Relaxed structures: Pca21 ZrO2(110) on Fm-3m KI(100)

2 cells of ZrO2(110) on 3 of KI(100), with [001] along [011]; the film is strained by +1.8% and −2.5% in the plane and +0.4% along its normal. The learned potential PET-MAD placed the film on the substrate, for up to three pairs of terminations. DFT then relaxed up to 6 Å on each side of the interface, with the rest of the substrate held and the rest of the film rigid, and the same atoms of each slab alone.

The interface (18 I, 18 K, 80 O and 40 Zr atoms), relaxed in r2SCAN+rVV10:
156
Lattice="4.9589 0 0 0 14.8766 0 0 0 50.4" pbc="T T F"
I 0.001 0.001 6.763
K 2.482 2.482 6.798
I 0.001 4.96 6.763
K 2.482 7.44 6.798
I 0.001 9.918 6.763
K 2.482 12.399 6.798
K 0.012 0.009 10.27
I 2.476 2.48 10.286
K 0.012 4.968 10.27
I 2.476 7.439 10.286
K 0.012 9.927 10.27
I 2.476 12.398 10.286
I 0 0 13.783
K 2.479 2.479 13.783
I 0 4.959 13.783
K 2.479 7.438 13.783
I 0 9.918 13.783
K 2.479 12.397 13.783
K 0 0 17.29
I 2.479 2.479 17.29
K 0 4.959 17.29
I 2.479 7.438 17.29
K 0 9.918 17.29
I 2.479 12.397 17.29
K 2.468 7.465 20.698
K 2.47 12.384 20.663
K 2.472 2.449 20.84
I 4.945 9.925 20.798
I 4.955 14.857 20.838
I 4.948 4.969 21
I 2.509 12.3 24.024
I 2.404 7.887 24.076
I 2.534 2.152 24.373
K 0.02 14.54 24.513
K 4.92 10.14 24.561
K 4.955 5.313 24.718
O 3.637 6.444 26.845
O 0.673 11.206 26.795
O 3.651 14.108 26.786
O 0.658 3.808 26.881
O 1.219 6.456 27.046
O 1.232 13.958 27.008
Zr 2.454 0.822 27.204
Zr 2.455 8.158 27.153
Zr 2.354 12.232 27.159
O 3.174 10.139 27.325
Zr 2.379 4.753 27.369
O 3.129 2.765 27.632
O 0.651 8.655 28.015
O 0.626 1.221 28.077
Zr 4.911 6.606 28.623
Zr 4.906 10.505 28.59
Zr 4.897 14.049 28.591
Zr 4.94 3.062 28.683
O 3.648 12.338 28.834
O 3.145 0.348 29.026
O 3.697 4.922 29.011
O 3.156 7.806 28.994
O 1.193 12.232 29.009
O 1.221 4.826 29.099
O 3.684 2.723 30.443
O 3.666 10.188 30.384
O 0.636 14.68 30.447
O 0.632 7.271 30.454
O 1.206 2.607 30.583
O 1.188 10.042 30.567
Zr 2.449 11.915 30.691
Zr 2.482 4.475 30.751
Zr 2.429 8.361 30.846
Zr 2.429 0.908 30.853
O 3.111 13.754 31.332
O 3.095 6.343 31.36
O 0.628 4.799 31.77
O 0.628 12.237 31.77
Zr 4.925 2.792 32.294
Zr 4.925 10.23 32.294
Zr 4.929 6.629 32.415
Zr 4.929 14.067 32.415
O 3.683 1.079 32.536
O 3.683 8.518 32.536
O 3.114 3.876 32.643
O 3.114 11.314 32.643
O 1.196 0.93 32.677
O 1.196 8.368 32.677
O 0.634 3.378 34.128
O 3.677 6.323 34.096
O 0.634 10.817 34.128
O 3.677 13.762 34.096
O 1.202 6.174 34.236
O 1.202 13.613 34.236
Zr 2.45 0.627 34.357
Zr 2.45 8.065 34.357
Zr 2.445 4.463 34.477
Zr 2.445 11.901 34.477
O 3.107 2.457 35
O 3.107 9.895 35
O 0.628 0.93 35.437
O 0.628 8.368 35.437
Zr 4.925 6.362 35.961
Zr 4.925 13.8 35.961
Zr 4.929 2.76 36.082
Zr 4.929 10.198 36.082
O 3.683 4.649 36.203
O 3.683 12.087 36.203
O 3.114 0.007 36.31
O 1.196 4.499 36.344
O 3.114 7.446 36.31
O 1.196 11.938 36.344
O 3.677 2.455 37.763
O 0.634 6.948 37.794
O 3.677 9.893 37.763
O 0.634 14.386 37.794
O 1.202 2.306 37.903
O 1.202 9.744 37.903
Zr 2.45 4.197 38.024
Zr 2.45 11.635 38.024
Zr 2.445 0.594 38.144
Zr 2.445 8.033 38.144
O 3.107 6.027 38.667
O 3.107 13.465 38.667
O 0.632 4.496 39.097
O 0.632 11.934 39.097
Zr 4.901 2.458 39.569
Zr 4.901 9.896 39.569
Zr 4.952 6.352 39.71
Zr 4.952 13.791 39.71
O 3.679 0.77 39.856
O 3.679 8.208 39.856
O 1.194 0.655 40.034
O 3.125 3.586 39.979
O 1.194 8.093 40.034
O 3.125 11.024 39.979
O 0.684 3.034 41.405
O 3.704 6.012 41.399
O 0.684 10.473 41.405
O 3.704 13.451 41.399
O 1.206 5.925 41.527
O 1.206 13.363 41.527
Zr 2.462 0.318 41.838
Zr 2.44 4.221 41.829
Zr 2.462 7.756 41.838
Zr 2.44 11.659 41.829
O 3.142 2.179 42.316
O 3.142 9.617 42.316
O 0.731 0.663 43.049
O 0.731 8.102 43.049
Zr 0.001 2.627 43.189
Zr 4.848 6.028 43.167
Zr 0.001 10.065 43.189
Zr 4.848 13.467 43.167
O 3.714 4.326 43.402
O 3.714 11.764 43.402
O 1.158 4.231 43.639
O 3.247 7.103 43.619
O 1.158 11.669 43.639
O 3.247 14.542 43.619

The strained slab of Pca21 ZrO2(110) alone (80 O and 40 Zr atoms), relaxed in r2SCAN+rVV10:
120
Lattice="4.9589 0 0 0 14.8766 0 0 0 30.24" pbc="T T F"
O 0.759 3.73 6.724
O 3.638 6.609 6.702
O 0.759 11.168 6.724
O 3.638 14.047 6.701
O 1.232 6.497 6.942
O 1.232 13.935 6.942
Zr 2.474 0.77 7.138
Zr 2.474 8.209 7.138
Zr 2.368 4.797 7.16
Zr 2.368 12.235 7.16
O 3.209 2.729 7.298
O 3.209 10.167 7.298
O 0.663 1.212 8.015
O 0.663 8.65 8.015
Zr 4.937 3.071 8.501
Zr 4.916 6.61 8.505
Zr 4.937 10.509 8.501
Zr 4.916 14.048 8.505
O 3.68 4.908 8.804
O 3.68 12.346 8.804
O 3.158 0.362 8.928
O 1.218 4.809 8.939
O 3.158 7.8 8.928
O 1.218 12.247 8.939
O 3.676 2.738 10.303
O 3.676 10.176 10.303
O 0.642 7.247 10.357
O 0.642 14.685 10.357
O 1.201 2.616 10.487
O 1.201 10.054 10.487
Zr 2.471 4.476 10.621
Zr 2.471 11.915 10.621
Zr 2.422 0.929 10.764
Zr 2.422 8.367 10.764
O 3.108 6.331 11.241
O 3.108 13.77 11.241
O 0.628 4.803 11.669
O 0.628 12.241 11.669
Zr 4.925 2.796 12.193
Zr 4.925 10.234 12.193
Zr 4.929 6.633 12.314
Zr 4.929 14.071 12.314
O 3.683 1.083 12.435
O 3.683 8.522 12.435
O 3.114 3.88 12.542
O 3.114 11.318 12.542
O 1.196 0.934 12.576
O 1.196 8.372 12.576
O 0.634 3.382 14.027
O 3.677 6.327 13.995
O 0.634 10.821 14.027
O 3.677 13.765 13.995
O 1.202 6.178 14.136
O 1.202 13.617 14.136
Zr 2.45 0.631 14.256
Zr 2.45 8.069 14.256
Zr 2.445 4.467 14.376
Zr 2.445 11.905 14.376
O 3.107 2.461 14.899
O 3.107 9.899 14.899
O 0.628 0.934 15.336
O 0.628 8.372 15.336
Zr 4.925 6.365 15.86
Zr 4.925 13.804 15.86
Zr 4.929 2.764 15.981
Zr 4.929 10.202 15.981
O 3.683 4.653 16.102
O 3.683 12.091 16.102
O 3.114 0.011 16.209
O 1.196 4.503 16.243
O 3.114 7.45 16.209
O 1.196 11.942 16.243
O 3.677 2.459 17.662
O 0.634 6.952 17.693
O 3.677 9.897 17.662
O 0.634 14.39 17.693
O 1.202 2.31 17.802
O 1.202 9.748 17.802
Zr 2.45 4.201 17.923
Zr 2.45 11.639 17.923
Zr 2.445 0.598 18.043
Zr 2.445 8.036 18.043
O 3.107 6.031 18.566
O 3.107 13.469 18.566
O 0.632 4.5 18.996
O 0.632 11.938 18.996
Zr 4.901 2.462 19.468
Zr 4.901 9.9 19.468
Zr 4.952 6.356 19.609
Zr 4.952 13.795 19.609
O 3.679 0.774 19.755
O 3.679 8.212 19.755
O 1.194 0.659 19.933
O 3.125 3.59 19.878
O 1.194 8.097 19.933
O 3.125 11.028 19.878
O 0.684 3.038 21.304
O 3.704 6.016 21.298
O 0.684 10.476 21.304
O 3.704 13.455 21.298
O 1.206 5.929 21.426
O 1.206 13.367 21.426
Zr 2.462 0.322 21.737
Zr 2.44 4.225 21.727
Zr 2.462 7.76 21.737
Zr 2.44 11.663 21.727
O 3.142 2.182 22.215
O 3.142 9.621 22.215
O 0.731 0.667 22.948
O 0.731 8.106 22.948
Zr 0.001 2.631 23.088
Zr 4.848 6.032 23.066
Zr 0.001 10.069 23.088
Zr 4.848 13.47 23.066
O 3.714 4.33 23.301
O 3.714 11.768 23.301
O 1.158 4.235 23.538
O 3.247 7.107 23.518
O 1.158 11.673 23.538
O 3.247 14.546 23.518

The interface (18 I, 18 K, 80 O and 40 Zr atoms), relaxed in r2SCAN+rVV10:
156
Lattice="4.9589 0 0 0 14.8766 0 0 0 51.2" pbc="T T F"
I 0.001 0.001 6.703
K 2.482 2.482 6.738
I 0.001 4.96 6.703
K 2.482 7.44 6.738
I 0.001 9.918 6.703
K 2.482 12.399 6.738
K 0.012 0.009 10.209
I 2.476 2.48 10.225
K 0.012 4.968 10.209
I 2.476 7.439 10.225
K 0.012 9.927 10.209
I 2.476 12.398 10.225
I 0 0 13.723
K 2.479 2.479 13.723
I 0 4.959 13.723
K 2.479 7.438 13.723
I 0 9.918 13.723
K 2.479 12.397 13.723
K 0 0 17.229
I 2.479 2.479 17.229
K 0 4.959 17.229
I 2.479 7.438 17.229
K 0 9.918 17.229
I 2.479 12.397 17.229
K 2.467 7.502 20.625
K 2.466 12.411 20.61
I 4.942 9.962 20.713
K 2.472 2.533 20.79
I 4.949 5.02 20.813
I 4.952 0.012 20.935
I 2.498 11.939 23.94
I 2.389 7.781 23.971
I 2.506 2.753 24.285
K 4.946 5.374 24.566
K 0.008 9.86 24.627
K 0.042 14.394 24.703
O 2.758 14.036 26.306
O 3.158 6.057 26.479
O 4.266 9.158 27.024
Zr 2.245 12.008 26.991
Zr 2.542 4.2 27.136
Zr 2.768 7.922 27.142
O 0.464 12.698 27.225
O 1.749 10.006 27.257
Zr 2.627 0.807 27.366
O 1.374 2.409 27.435
O 3.857 2.414 27.372
O 0.759 5.095 27.356
O 1.4 7.659 28.67
O 3.118 12.328 28.739
O 1.292 0.185 28.789
Zr 0.222 9.43 28.84
O 3.235 4.777 28.883
O 3.818 0.165 28.97
Zr 0.112 2.072 29.04
O 3.88 7.516 28.953
Zr 0.157 5.804 29.124
Zr 0.063 13.283 29.177
O 0.73 11.303 29.605
O 0.714 3.853 29.804
O 3.291 9.78 29.962
O 3.162 2.309 30.108
Zr 2.621 7.755 30.627
Zr 2.553 0.293 30.68
Zr 2.569 11.522 30.715
Zr 2.619 4.153 30.8
O 1.386 6.06 30.865
O 0.827 8.867 30.93
O 1.326 13.451 30.897
O 0.751 1.355 30.993
O 3.854 5.894 31.045
O 3.802 13.271 30.992
O 1.361 3.83 32.425
O 1.361 11.268 32.425
O 3.276 0.885 32.457
O 3.276 8.323 32.457
O 3.844 3.681 32.566
O 3.844 11.119 32.566
Zr 0.133 5.572 32.687
Zr 0.133 13.01 32.687
Zr 0.128 1.969 32.807
Zr 0.128 9.407 32.807
O 0.79 7.402 33.33
O 0.79 14.84 33.33
O 3.27 5.875 33.766
O 3.27 13.313 33.766
Zr 2.608 3.868 34.29
Zr 2.608 11.306 34.29
Zr 2.612 0.266 34.412
Zr 2.612 7.705 34.412
O 1.366 2.155 34.532
O 1.366 9.594 34.532
O 0.797 4.952 34.639
O 0.797 12.39 34.639
O 3.838 2.006 34.673
O 3.838 9.444 34.673
O 3.276 4.455 36.124
O 1.361 7.399 36.092
O 3.276 11.893 36.124
O 1.361 14.838 36.092
O 3.844 7.25 36.233
O 3.844 14.689 36.233
Zr 0.133 1.703 36.354
Zr 0.133 9.141 36.354
Zr 0.128 5.539 36.474
Zr 0.128 12.977 36.474
O 0.79 3.533 36.996
O 0.79 10.971 36.996
O 3.27 2.006 37.433
O 3.27 9.444 37.433
Zr 2.608 -0.001 37.957
Zr 2.608 7.438 37.957
Zr 2.612 3.836 38.078
Zr 2.612 11.274 38.078
O 1.366 5.725 38.199
O 1.366 13.163 38.199
O 0.797 1.084 38.306
O 3.838 5.575 38.34
O 0.797 8.522 38.306
O 3.838 13.014 38.34
O 1.344 3.555 39.748
O 1.344 10.993 39.748
O 3.28 0.564 39.803
O 3.28 8.002 39.803
O 3.834 3.363 39.859
O 3.834 10.801 39.859
Zr 0.105 5.306 40.009
Zr 0.105 12.745 40.009
Zr 0.096 1.64 40.108
Zr 0.096 9.078 40.108
O 0.777 7.072 40.747
O 0.777 14.511 40.747
O 3.201 5.555 41.068
O 3.201 12.993 41.068
Zr 2.579 3.558 41.555
Zr 2.579 10.996 41.555
O 1.357 1.853 41.793
O 1.357 9.291 41.793
Zr 2.669 7.382 41.889
Zr 2.669 14.821 41.889
O 3.818 1.76 42.026
O 0.646 4.537 41.961
O 3.818 9.198 42.026
O 0.646 11.975 41.961
O 2.992 4.212 43.428
O 4.18 6.9 43.441
O 2.992 11.651 43.428
O 4.18 14.338 43.441
Zr 0.247 1.327 43.513
Zr 0.247 8.766 43.513
O 1.725 0.068 43.671
Zr 4.766 4.88 43.682
O 1.725 7.506 43.671
Zr 4.766 12.318 43.682
O 0.328 3.067 44.497
O 0.328 10.506 44.497

The strained slab of Pca21 ZrO2(110) alone (80 O and 40 Zr atoms), relaxed in r2SCAN+rVV10:
120
Lattice="4.9589 0 0 0 14.8766 0 0 0 32" pbc="T T F"
O 2.732 13.876 6.897
O 2.933 6.194 6.965
Zr 2.491 4.328 7.718
O 4.293 9.207 7.681
Zr 2.254 12.008 7.676
Zr 2.777 8.004 7.836
Zr 2.626 0.733 7.889
O 1.393 2.388 7.871
O 3.827 2.394 7.871
O 1.79 9.97 7.929
O 0.464 12.625 7.947
O 0.686 5.07 8.016
O 1.388 7.65 9.334
O 1.298 0.224 9.356
O 3.087 12.358 9.404
O 3.816 0.184 9.527
Zr 0.112 2.095 9.522
O 3.184 4.828 9.456
Zr 0.227 9.453 9.474
O 3.873 7.528 9.582
Zr 0.155 5.823 9.773
Zr 0.07 13.31 9.816
O 0.713 11.31 10.286
O 0.714 3.839 10.384
O 3.27 9.784 10.593
O 3.184 2.335 10.668
Zr 2.553 0.345 11.268
Zr 2.607 7.761 11.255
Zr 2.572 11.538 11.348
Zr 2.604 4.138 11.402
O 1.382 6.049 11.505
O 1.338 13.488 11.514
O 0.753 1.387 11.576
O 3.847 5.875 11.643
O 0.817 8.855 11.566
O 3.806 13.305 11.617
O 1.359 3.839 13.037
O 1.359 11.277 13.037
O 3.274 0.894 13.068
O 3.274 8.332 13.068
O 3.842 3.69 13.177
O 3.842 11.128 13.177
Zr 0.131 5.581 13.298
Zr 0.131 13.019 13.298
Zr 0.126 1.978 13.418
Zr 0.126 9.417 13.418
O 0.788 7.411 13.941
O 0.788 14.849 13.941
O 3.268 5.884 14.377
O 3.268 13.322 14.377
Zr 2.606 3.877 14.902
Zr 2.606 11.315 14.902
Zr 2.61 0.276 15.023
Zr 2.61 7.714 15.023
O 1.364 2.165 15.144
O 1.364 9.603 15.144
O 3.836 2.015 15.285
O 0.795 4.961 15.251
O 3.836 9.453 15.285
O 0.795 12.4 15.251
O 3.274 4.464 16.735
O 1.359 7.409 16.703
O 3.274 11.902 16.735
O 1.359 14.847 16.703
O 3.842 7.26 16.844
O 3.842 14.698 16.844
Zr 0.131 1.712 16.965
Zr 0.131 9.15 16.965
Zr 0.126 5.548 17.085
Zr 0.126 12.986 17.085
O 0.788 3.542 17.608
O 0.788 10.981 17.608
O 3.268 2.015 18.044
O 3.268 9.454 18.044
Zr 2.606 0.009 18.568
Zr 2.606 7.447 18.568
Zr 2.61 3.845 18.69
Zr 2.61 11.284 18.69
O 1.364 5.734 18.811
O 1.364 13.173 18.811
O 0.795 1.093 18.918
O 0.795 8.531 18.918
O 3.836 5.585 18.951
O 3.836 13.023 18.951
O 3.278 0.573 20.414
O 1.342 3.564 20.36
O 3.278 8.012 20.414
O 1.342 11.002 20.36
O 3.832 3.372 20.47
O 3.832 10.811 20.47
Zr 0.103 5.316 20.62
Zr 0.103 12.754 20.62
Zr 0.094 1.649 20.719
Zr 0.094 9.087 20.719
O 0.774 7.082 21.358
O 0.774 14.52 21.358
O 3.199 5.564 21.679
O 3.199 13.002 21.679
Zr 2.577 3.567 22.167
Zr 2.577 11.005 22.167
O 1.355 1.862 22.405
O 1.355 9.3 22.405
Zr 2.667 7.392 22.5
Zr 2.667 14.83 22.5
O 3.817 1.769 22.637
O 0.644 4.546 22.572
O 3.817 9.207 22.637
O 0.644 11.984 22.572
O 2.99 4.222 24.039
O 2.99 11.66 24.039
Zr 0.245 1.337 24.125
O 4.178 6.909 24.052
Zr 0.245 8.775 24.125
O 4.178 14.348 24.052
O 1.723 0.077 24.282
Zr 4.764 4.889 24.294
O 1.723 7.515 24.282
Zr 4.764 12.328 24.294
O 0.326 3.077 25.109
O 0.326 10.515 25.109
